Relaxed surfaces of NiCl2PtS2 (P-3m1)

Miller indices refer to the conventional cell with roughly a = 3.5 Å, c = 11.1 Å. A slab's termination, or an adsorbate's site, needn't be the most stable one. Unless it was free, the lattice is the bulk crystal's, which may come from another functional.

A (0001) slab (2 Cl, 1 Ni, 1 Pt and 2 S atoms, net moment 2 μB), relaxed in r2SCAN+rVV10 with the first 2 atoms held:
6
Lattice="3.5043 0 0 -1.7521 3.0348 0 0 0 22.3513" pbc="T T F"
S 0 2.023 9.619
Cl 1.752 1.012 12.647
S 1.752 1.012 7.109
Pt 0 0 8.367
Ni 0 0 13.945
Cl 0 2.023 15.246

A (10-16) slab (14 Cl, 7 Ni, 7 Pt and 14 S atoms, net moment 14 μB), relaxed in r2SCAN+rVV10:
42
Lattice="3.5043 0 0 0 21.3561 0 0 0 27.0041" pbc="T T F"
Cl 0 3.594 7.431
S 1.752 14.666 7.417
Cl 1.752 0.739 8.735
S 0 11.733 8.749
Ni 1.752 3.065 8.832
Pt 0 14.064 8.781
S 1.752 8.99 10.273
Pt 1.752 11.4 10.313
Cl 0 19.534 10.277
Ni 0 0.565 10.373
S 1.752 13.791 10.376
Cl 0 2.96 10.508
S 0 6.371 11.895
Pt 0 8.762 11.88
S 0 11.138 11.899
Cl 1.752 16.987 11.857
Ni 1.752 19.369 11.914
Cl 1.752 0.395 12.002
S 1.752 3.774 13.531
Pt 1.752 6.159 13.502
S 1.752 8.544 13.473
Cl 0 14.459 13.458
Ni 0 16.837 13.502
Cl 0 19.215 13.546
Cl 1.752 11.923 15.002
S 0 1.18 15.105
Pt 0 3.556 15.124
S 0 5.947 15.109
Ni 1.752 14.305 15.09
Cl 1.752 16.687 15.147
Cl 0 9.358 16.496
Ni 0 11.753 16.631
S 1.752 19.883 16.628
Pt 1.752 0.918 16.691
S 1.752 3.328 16.731
Cl 0 14.14 16.727
Ni 1.752 9.253 18.172
Pt 0 19.61 18.223
S 0 0.585 18.255
Cl 1.752 11.579 18.269
Cl 0 8.724 19.573
S 1.752 19.008 19.587

A (01-14) slab (12 Cl, 6 Ni, 6 Pt and 12 S atoms, net moment 12 μB), relaxed in r2SCAN+rVV10:
36
Lattice="3.5043 0 0 0 16.489 0 0 0 25.0303" pbc="T T F"
Cl 1.752 1.623 7.216
S 1.752 9.652 7.163
S 1.752 6.557 7.411
Pt 0 8.052 7.468
Cl 1.752 14.979 7.585
Ni 0 16.487 7.642
Cl 0 3.85 9.219
S 0 11.99 9.196
Ni 1.752 2.252 9.534
Pt 1.752 10.392 9.452
S 0 8.811 9.654
Cl 0 0.633 9.87
Cl 1.752 6.083 11.203
S 1.752 14.287 11.253
Ni 0 4.477 11.518
Pt 0 12.693 11.485
S 1.752 11.101 11.732
Cl 1.752 2.864 11.844
Cl 0 8.307 13.186
S 0 0.07 13.298
Ni 1.752 6.694 13.512
Pt 1.752 14.967 13.545
Cl 0 5.088 13.828
S 0 13.373 13.777
Cl 1.752 10.538 15.16
S 1.752 2.36 15.376
Ni 0 8.919 15.496
Pt 0 0.779 15.579
Cl 1.752 7.321 15.812
S 1.752 15.67 15.834
Ni 1.752 11.173 17.388
Cl 0 12.681 17.445
Pt 1.752 3.119 17.562
S 0 4.614 17.619
Cl 0 9.548 17.814
S 0 1.519 17.867

A (10-14) slab (12 Cl, 6 Ni, 6 Pt and 12 S atoms, net moment 12 μB), relaxed in r2SCAN+rVV10:
36
Lattice="3.5043 0 0 0 16.489 0 0 0 27.7687" pbc="T T F"
S 0 13.989 7.283
Cl 0 5.445 7.391
Pt 1.752 13.677 8.741
Ni 1.752 5.188 8.864
Cl 1.752 2.884 9.213
S 1.752 11.387 9.176
S 0 13.73 10.36
Cl 0 5.401 10.53
Pt 0 11.374 10.774
Ni 0 3.029 10.853
Cl 0 0.673 11.217
S 0 9.005 11.204
S 1.752 11.426 12.381
Cl 1.752 3.172 12.487
Pt 1.752 9.091 12.829
Ni 1.752 0.822 12.862
S 1.752 6.756 13.335
Cl 1.752 14.968 13.275
S 0 9.198 14.434
Cl 0 0.986 14.494
Pt 0 6.862 14.94
Ni 0 15.132 14.907
Cl 0 12.782 15.281
S 0 4.528 15.388
S 1.752 6.949 16.565
Cl 1.752 15.281 16.552
Ni 1.752 12.925 16.916
Pt 1.752 4.58 16.994
Cl 1.752 10.553 17.238
S 1.752 2.224 17.409
S 0 4.567 18.593
Cl 0 13.07 18.556
Ni 0 10.766 18.905
Pt 0 2.277 19.027
Cl 1.752 10.509 20.378
S 1.752 1.965 20.485
